Relaxed structures from a DFT study of SiCl2CH2CHCH2 adsorbed on Co/Si-terminated CoSi2(110)

They can include metastable forms and reference structures, such as a clean host or a free molecule. Learned potentials proposed many of the starting structures, and made any amorphous part.

A slab (C3Cl2Co30H5Si61), relaxed in rev-vdW-DF2 with the first 54 atoms held:
101
Lattice="11.3475 0 0 -3.7825 10.6985 0 0 0 25" pbc="T T F"
Co 0 0 6
Si 6.935 0.446 6
Si 9.456 1.337 6
Co 5.043 1.783 6
Si 0.63 2.229 6
Si 3.152 3.12 6
Co -1.261 3.566 6
Si 5.674 4.012 6
Si 8.195 4.904 6
Co 3.783 5.349 6
Si -0.63 5.795 6
Si 1.891 6.687 6
Co -2.522 7.132 6
Si 4.413 7.578 6
Si 6.935 8.47 6
Co 2.522 8.915 6
Si -1.891 9.361 6
Si 0.63 10.253 6
Si 1.261 0.446 7.891
Co 8.195 0.892 7.891
Si 3.783 1.337 7.891
Si 6.304 2.229 7.891
Co 1.891 2.675 7.891
Si 8.826 3.12 7.891
Si 0 4.012 7.891
Co 6.935 4.458 7.891
Si 2.522 4.904 7.891
Si 5.043 5.795 7.891
Co 0.63 6.241 7.891
Si 7.565 6.687 7.891
Si -1.261 7.578 7.891
Co 5.674 8.024 7.891
Si 1.261 8.47 7.891
Si 3.782 9.361 7.891
Co -0.63 9.807 7.891
Si 6.304 10.253 7.891
Co 0 0 9.783
Si 6.935 0.446 9.783
Si 9.456 1.337 9.783
Co 5.043 1.783 9.783
Si 0.63 2.229 9.783
Si 3.152 3.12 9.783
Co -1.261 3.566 9.783
Si 5.674 4.012 9.783
Si 8.195 4.904 9.783
Co 3.783 5.349 9.783
Si -0.63 5.795 9.783
Si 1.891 6.687 9.783
Co -2.522 7.132 9.783
Si 4.413 7.578 9.783
Si 6.935 8.47 9.783
Co 2.522 8.915 9.783
Si -1.891 9.361 9.783
Si 0.63 10.253 9.783
Co 8.17 0.879 11.626
Si 6.339 2.245 11.615
Co 6.911 4.466 11.617
Co 0.618 6.23 11.587
Co 5.7 8.028 11.598
Si 1.284 0.441 11.69
Si 3.814 1.327 11.725
Si 8.8 3.116 11.666
Si -0.028 4.023 11.683
Si 2.517 4.954 11.69
Si 5.04 5.828 11.682
Si 7.563 6.679 11.665
Si -1.265 7.586 11.713
Si 1.276 8.439 11.727
Si 3.815 9.344 11.684
Si 6.295 10.256 11.668
Co 1.913 2.694 11.768
Co -0.599 9.81 11.767
Si 3.359 3.287 13.433
Co 5.199 1.892 13.467
Si 0.474 2.197 13.45
Co 10.003 3.575 13.531
Si -0.61 5.776 13.528
Co 8.784 7.019 13.501
Co 2.692 8.692 13.538
Co 11.296 0.03 13.551
Si 6.994 0.323 13.607
Si 9.377 1.334 13.56
Si 5.668 4.179 13.615
Si 8.069 4.846 13.588
Co 3.749 5.581 13.56
Si 1.686 6.616 13.604
Si 6.975 8.47 13.562
Si -1.97 9.326 13.584
Si 0.85 10.263 13.561
Si 4.731 7.666 13.68
C 0.059 10.231 15.306
C -1.149 9.293 15.362
H 3.531 0.574 15.51
H -0.789 8.261 15.515
Si 0.384 0.261 15.73
Cl 1.326 2.213 16.134
H 0.827 9.972 16.055
C -2.192 9.669 16.42
H -2.83 8.799 16.66
Cl 10.117 0.327 17.062
H -1.728 10.009 17.362

A slab (C3Cl2Co30H5Si61), relaxed in rev-vdW-DF2 with the first 54 atoms held:
101
Lattice="11.3475 0 0 -3.7825 10.6985 0 0 0 25" pbc="T T F"
Co 0 0 6
Si 6.935 0.446 6
Si 9.456 1.337 6
Co 5.043 1.783 6
Si 0.63 2.229 6
Si 3.152 3.12 6
Co -1.261 3.566 6
Si 5.674 4.012 6
Si 8.195 4.904 6
Co 3.783 5.349 6
Si -0.63 5.795 6
Si 1.891 6.687 6
Co -2.522 7.132 6
Si 4.413 7.578 6
Si 6.935 8.47 6
Co 2.522 8.915 6
Si -1.891 9.361 6
Si 0.63 10.253 6
Si 1.261 0.446 7.891
Co 8.195 0.892 7.891
Si 3.783 1.337 7.891
Si 6.304 2.229 7.891
Co 1.891 2.675 7.891
Si 8.826 3.12 7.891
Si 0 4.012 7.891
Co 6.935 4.458 7.891
Si 2.522 4.904 7.891
Si 5.043 5.795 7.891
Co 0.63 6.241 7.891
Si 7.565 6.687 7.891
Si -1.261 7.578 7.891
Co 5.674 8.024 7.891
Si 1.261 8.47 7.891
Si 3.782 9.361 7.891
Co -0.63 9.807 7.891
Si 6.304 10.253 7.891
Co 0 0 9.783
Si 6.935 0.446 9.783
Si 9.456 1.337 9.783
Co 5.043 1.783 9.783
Si 0.63 2.229 9.783
Si 3.152 3.12 9.783
Co -1.261 3.566 9.783
Si 5.674 4.012 9.783
Si 8.195 4.904 9.783
Co 3.783 5.349 9.783
Si -0.63 5.795 9.783
Si 1.891 6.687 9.783
Co -2.522 7.132 9.783
Si 4.413 7.578 9.783
Si 6.935 8.47 9.783
Co 2.522 8.915 9.783
Si -1.891 9.361 9.783
Si 0.63 10.253 9.783
Co 8.2 0.877 11.634
Si 6.346 2.237 11.613
Co 6.897 4.46 11.621
Co 0.619 6.231 11.586
Co 5.693 8.026 11.586
Si 1.275 0.471 11.69
Si 3.798 1.36 11.723
Si 8.787 3.128 11.651
Si -0.019 3.998 11.726
Si 2.511 4.931 11.717
Si 5.042 5.824 11.677
Si 7.561 6.677 11.675
Si -1.262 7.551 11.678
Si 1.287 8.424 11.692
Si 3.811 9.339 11.69
Si 6.308 10.249 11.671
Co 1.913 2.695 11.763
Co -0.611 9.804 11.767
Si 0.898 10.255 13.428
Si 9.464 1.362 13.54
Co 5.236 1.791 13.464
Co 9.91 3.638 13.512
Co 3.756 5.615 13.527
Si -0.601 5.818 13.533
Co 8.815 7.058 13.529
Si -2.023 9.293 13.469
Co 7.546 10.671 13.549
Si 7.044 0.324 13.608
Si 0.523 2.236 13.584
Si 3.321 3.239 13.559
Si 5.623 4.14 13.609
Si 7.985 4.873 13.621
Si 1.689 6.61 13.612
Si 6.937 8.435 13.569
Co 2.639 8.723 13.561
Si 4.696 7.69 13.668
C 2.687 2.769 15.303
C 1.158 2.772 15.358
H 3.078 1.754 15.5
H 0.808 3.807 15.517
Si 0.443 0.066 15.729
H 3.136 3.44 16.055
Cl -1.388 9.819 16.142
C 0.573 1.83 16.417
H -0.47 2.11 16.653
Cl 6.782 9.703 17.052
H 1.145 1.856 17.36

A slab (C3Cl2Co30H5Si61), relaxed in rev-vdW-DF2 with the first 54 atoms held:
101
Lattice="11.3475 0 0 -3.7825 10.6985 0 0 0 25" pbc="T T F"
Co 0 0 6
Si 6.935 0.446 6
Si 9.456 1.337 6
Co 5.043 1.783 6
Si 0.63 2.229 6
Si 3.152 3.12 6
Co -1.261 3.566 6
Si 5.674 4.012 6
Si 8.195 4.904 6
Co 3.783 5.349 6
Si -0.63 5.795 6
Si 1.891 6.687 6
Co -2.522 7.132 6
Si 4.413 7.578 6
Si 6.935 8.47 6
Co 2.522 8.915 6
Si -1.891 9.361 6
Si 0.63 10.253 6
Si 1.261 0.446 7.891
Co 8.195 0.892 7.891
Si 3.783 1.337 7.891
Si 6.304 2.229 7.891
Co 1.891 2.675 7.891
Si 8.826 3.12 7.891
Si 0 4.012 7.891
Co 6.935 4.458 7.891
Si 2.522 4.904 7.891
Si 5.043 5.795 7.891
Co 0.63 6.241 7.891
Si 7.565 6.687 7.891
Si -1.261 7.578 7.891
Co 5.674 8.024 7.891
Si 1.261 8.47 7.891
Si 3.782 9.361 7.891
Co -0.63 9.807 7.891
Si 6.304 10.253 7.891
Co 0 0 9.783
Si 6.935 0.446 9.783
Si 9.456 1.337 9.783
Co 5.043 1.783 9.783
Si 0.63 2.229 9.783
Si 3.152 3.12 9.783
Co -1.261 3.566 9.783
Si 5.674 4.012 9.783
Si 8.195 4.904 9.783
Co 3.783 5.349 9.783
Si -0.63 5.795 9.783
Si 1.891 6.687 9.783
Co -2.522 7.132 9.783
Si 4.413 7.578 9.783
Si 6.935 8.47 9.783
Co 2.522 8.915 9.783
Si -1.891 9.361 9.783
Si 0.63 10.253 9.783
Co 8.195 0.924 11.607
Co 6.947 4.454 11.605
Co 5.666 8.015 11.611
Si 1.246 0.454 11.672
Si 3.787 1.366 11.698
Si 6.297 2.241 11.704
Co 1.872 2.681 11.651
Si -0.045 3.975 11.742
Si 2.55 4.89 11.698
Si 5.049 5.783 11.7
Co 0.628 6.223 11.734
Si 7.567 6.69 11.682
Si -1.26 7.585 11.662
Si 1.284 8.466 11.695
Si 3.8 9.386 11.679
Co -0.616 9.812 11.715
Si 6.295 10.249 11.666
Si 8.863 3.143 11.761
Si -0.751 5.737 13.444
Co 11.314 0 13.521
Si 9.412 1.325 13.541
Si 0.624 2.204 13.534
Si 3.139 3.114 13.542
Si 8.091 4.922 13.55
Si 2.028 6.723 13.469
Si 6.894 8.451 13.549
Co 2.586 8.941 13.539
Si -2.011 9.331 13.464
Si 0.754 10.31 13.473
Si 7.016 0.498 13.59
Co 5.06 1.828 13.576
Si 5.771 4.051 13.583
Co 3.823 5.326 13.576
Co -2.507 7.128 13.585
Si 4.495 7.585 13.579
Co 10.037 3.581 13.801
C 9.789 2.918 15.798
Si -1.952 7.043 15.76
C -1.11 4.247 15.935
H 10.489 2.101 15.987
H 8.749 2.702 16.058
H -0.035 4.407 16.07
Cl 0.022 7.692 16.259
H 8.296 4.976 16.528
C 9.351 5.302 16.527
Cl 8.183 8.187 17.039
H -1.691 5.443 17.581

A slab (C3Cl2Co30H5Si61), relaxed in rev-vdW-DF2 with the first 54 atoms held:
101
Lattice="11.3475 0 0 -3.7825 10.6985 0 0 0 25" pbc="T T F"
Co 0 0 6
Si 6.935 0.446 6
Si 9.456 1.337 6
Co 5.043 1.783 6
Si 0.63 2.229 6
Si 3.152 3.12 6
Co -1.261 3.566 6
Si 5.674 4.012 6
Si 8.195 4.904 6
Co 3.783 5.349 6
Si -0.63 5.795 6
Si 1.891 6.687 6
Co -2.522 7.132 6
Si 4.413 7.578 6
Si 6.935 8.47 6
Co 2.522 8.915 6
Si -1.891 9.361 6
Si 0.63 10.253 6
Si 1.261 0.446 7.891
Co 8.195 0.892 7.891
Si 3.783 1.337 7.891
Si 6.304 2.229 7.891
Co 1.891 2.675 7.891
Si 8.826 3.12 7.891
Si 0 4.012 7.891
Co 6.935 4.458 7.891
Si 2.522 4.904 7.891
Si 5.043 5.795 7.891
Co 0.63 6.241 7.891
Si 7.565 6.687 7.891
Si -1.261 7.578 7.891
Co 5.674 8.024 7.891
Si 1.261 8.47 7.891
Si 3.782 9.361 7.891
Co -0.63 9.807 7.891
Si 6.304 10.253 7.891
Co 0 0 9.783
Si 6.935 0.446 9.783
Si 9.456 1.337 9.783
Co 5.043 1.783 9.783
Si 0.63 2.229 9.783
Si 3.152 3.12 9.783
Co -1.261 3.566 9.783
Si 5.674 4.012 9.783
Si 8.195 4.904 9.783
Co 3.783 5.349 9.783
Si -0.63 5.795 9.783
Si 1.891 6.687 9.783
Co -2.522 7.132 9.783
Si 4.413 7.578 9.783
Si 6.935 8.47 9.783
Co 2.522 8.915 9.783
Si -1.891 9.361 9.783
Si 0.63 10.253 9.783
Co 8.171 0.9 11.617
Co 1.879 2.663 11.587
Co 6.961 4.462 11.598
Co 5.649 8.011 11.626
Si 3.817 9.377 11.615
Si 1.233 0.457 11.683
Si 3.778 1.387 11.69
Si 6.301 2.262 11.682
Si 8.824 3.113 11.664
Si -0.004 4.02 11.713
Si 2.537 4.872 11.727
Si 5.075 5.777 11.685
Si 7.555 6.689 11.668
Si -1.238 7.573 11.691
Si 1.292 8.459 11.725
Si 6.278 10.248 11.666
Co 0.661 6.244 11.767
Co -0.609 9.826 11.768
Si 0.836 10.42 13.434
Co 11.263 0.009 13.531
Si 0.651 2.211 13.528
Co 10.044 3.453 13.5
Co 3.951 5.127 13.538
Co 2.675 9.025 13.467
Si -2.048 9.329 13.452
Si 6.928 0.612 13.615
Si 9.328 1.28 13.588
Co 5.009 2.015 13.561
Si 2.946 3.05 13.604
Si 8.235 4.903 13.562
Si -0.71 5.759 13.586
Si 2.11 6.697 13.561
Co 8.773 7.161 13.551
Si 4.471 7.457 13.607
Si 6.855 8.466 13.56
Si 5.991 4.1 13.679
C 1.318 6.671 15.306
C 0.112 5.731 15.363
H 0.474 4.7 15.519
H 1.003 7.713 15.506
Si -2.142 7.393 15.73
H 2.084 6.416 16.057
Cl -1.201 9.344 16.137
C -0.933 6.106 16.421
H -1.567 5.234 16.662
Cl 7.589 7.455 17.06
H -0.471 6.448 17.363

A slab (C3Cl2Co30H5Si61), relaxed in rev-vdW-DF2 with the first 54 atoms held:
101
Lattice="11.3475 0 0 -3.7825 10.6985 0 0 0 25" pbc="T T F"
Co 0 0 6
Si 6.935 0.446 6
Si 9.456 1.337 6
Co 5.043 1.783 6
Si 0.63 2.229 6
Si 3.152 3.12 6
Co -1.261 3.566 6
Si 5.674 4.012 6
Si 8.195 4.904 6
Co 3.783 5.349 6
Si -0.63 5.795 6
Si 1.891 6.687 6
Co -2.522 7.132 6
Si 4.413 7.578 6
Si 6.935 8.47 6
Co 2.522 8.915 6
Si -1.891 9.361 6
Si 0.63 10.253 6
Si 1.261 0.446 7.891
Co 8.195 0.892 7.891
Si 3.783 1.337 7.891
Si 6.304 2.229 7.891
Co 1.891 2.675 7.891
Si 8.826 3.12 7.891
Si 0 4.012 7.891
Co 6.935 4.458 7.891
Si 2.522 4.904 7.891
Si 5.043 5.795 7.891
Co 0.63 6.241 7.891
Si 7.565 6.687 7.891
Si -1.261 7.578 7.891
Co 5.674 8.024 7.891
Si 1.261 8.47 7.891
Si 3.782 9.361 7.891
Co -0.63 9.807 7.891
Si 6.304 10.253 7.891
Co 0 0 9.783
Si 6.935 0.446 9.783
Si 9.456 1.337 9.783
Co 5.043 1.783 9.783
Si 0.63 2.229 9.783
Si 3.152 3.12 9.783
Co -1.261 3.566 9.783
Si 5.674 4.012 9.783
Si 8.195 4.904 9.783
Co 3.783 5.349 9.783
Si -0.63 5.795 9.783
Si 1.891 6.687 9.783
Co -2.522 7.132 9.783
Si 4.413 7.578 9.783
Si 6.935 8.47 9.783
Co 2.522 8.915 9.783
Si -1.891 9.361 9.783
Si 0.63 10.253 9.783
Co 8.218 0.898 11.582
Co 1.93 2.667 11.636
Si 0.042 3.987 11.642
Si -1.254 7.596 11.645
Co 5.655 8.036 11.628
Co -0.644 9.803 11.595
Si 1.247 0.446 11.694
Si 3.785 1.306 11.675
Si 6.315 2.197 11.713
Si 8.826 3.131 11.711
Si 2.521 4.885 11.66
Si 5.035 5.809 11.706
Co 0.642 6.252 11.738
Si 7.529 6.677 11.682
Si 1.249 8.515 11.69
Si 3.775 9.387 11.698
Si 6.32 10.267 11.699
Co 6.9 4.438 11.778
Si -0.775 5.762 13.443
Si 9.443 1.329 13.54
Co 5.066 1.488 13.521
Co -1.153 3.533 13.494
Co 3.716 5.357 13.499
Si 2 6.851 13.492
Co -2.516 7.213 13.508
Si 6.91 8.479 13.522
Co -0.003 0.024 13.565
Si 7.162 0.525 13.592
Si 0.738 2.23 13.574
Si 3.206 3.025 13.585
Si 5.55 3.847 13.583
Si 8.224 4.941 13.603
Si 4.381 7.643 13.563
Co 2.451 9.107 13.568
Si -1.902 9.395 13.559
Si 0.375 10.107 13.675
C 6.254 3.882 15.381
C 7.638 4.553 15.435
H 6.279 2.843 15.749
Si -2.384 7.069 15.735
H 8.384 3.832 15.813
H 5.522 4.422 16.006
H 6.721 6.366 16.205
C 7.673 5.813 16.313
Cl -0.484 6.31 16.407
Cl -2.641 8.767 16.94
H 7.79 5.56 17.381
